Relaxed surfaces of EuFe2P2 (I4/mmm)

Miller indices refer to the conventional cell with roughly a = 3.8 Å, c = 10.8 Å. A slab's termination, or an adsorbate's site, needn't be the most stable one. Unless it was free, the lattice is the bulk crystal's, which may come from another functional.

A (001) slab (4 Eu, 8 Fe and 8 P atoms), relaxed in RPBE with the first 8 atoms held:
20
Lattice="5.4173 0 0 0 5.4183 0 0 0 24.6661" pbc="T T F"
Fe 1.354 1.355 10.432
Fe 4.063 1.355 10.432
Fe 1.354 4.064 10.432
Fe 4.063 4.064 10.432
P 0 0.001 11.532
P 2.709 2.71 11.532
Eu 2.709 0.001 13.134
Eu 0 2.711 13.134
Eu 0 0.001 7.949
Eu 2.709 2.71 7.949
P 2.709 0.001 9.256
P 0 2.71 9.256
P 0 0.001 14.699
P 2.709 2.711 14.699
Fe 1.354 1.356 15.776
Fe 4.063 1.356 15.776
Fe 1.354 4.065 15.776
Fe 4.063 4.065 15.776
P 2.709 0.001 16.847
P 0 2.711 16.847

A (001) slab with C added as an adsorbate (1 C, 4 Eu, 8 Fe and 8 P atoms), relaxed in RPBE with the first 12 atoms held:
21
Lattice="5.4173 0 0 0 5.4183 0 0 0 24.6661" pbc="T T F"
P 2.709 0.001 6.569
P 0 2.711 6.569
Fe 1.354 1.356 7.64
Fe 4.063 1.356 7.64
Fe 1.354 4.065 7.64
Fe 4.063 4.065 7.64
P 0 0.001 8.718
P 2.709 2.711 8.718
Eu 2.709 0.001 10.282
Eu 0 2.711 10.282
P 0 0.001 11.884
P 2.709 2.71 11.884
Fe 1.355 1.355 12.96
Fe 4.063 1.355 12.96
Fe 1.355 4.065 12.96
Fe 4.063 4.065 12.96
P 2.709 0.001 14.152
P 0 2.71 14.152
Eu 0 0.001 15.582
Eu 2.709 2.71 15.584
C 0 2.71 15.923

A (001) slab with O added as an adsorbate (4 Eu, 8 Fe, 1 O and 8 P atoms, net moment 0.2 μB), relaxed in RPBE with the first 12 atoms held:
21
Lattice="5.4173 0 0 0 5.4183 0 0 0 24.6661" pbc="T T F"
P 2.709 0.001 6.569
P 0 2.711 6.569
Fe 1.354 1.356 7.64
Fe 4.063 1.356 7.64
Fe 1.354 4.065 7.64
Fe 4.063 4.065 7.64
P 0 0.001 8.718
P 2.709 2.711 8.718
Eu 2.709 0.001 10.282
Eu 0 2.711 10.282
P 0 0.001 11.884
P 2.709 2.71 11.884
Fe 1.361 1.348 12.986
Fe 4.056 1.348 12.986
Fe 1.361 4.071 12.986
Fe 4.056 4.071 12.986
P 0 2.71 14.05
P 2.709 0.001 14.198
Eu 0 0.002 15.475
Eu 2.709 2.709 15.477
O 0.001 2.711 15.789
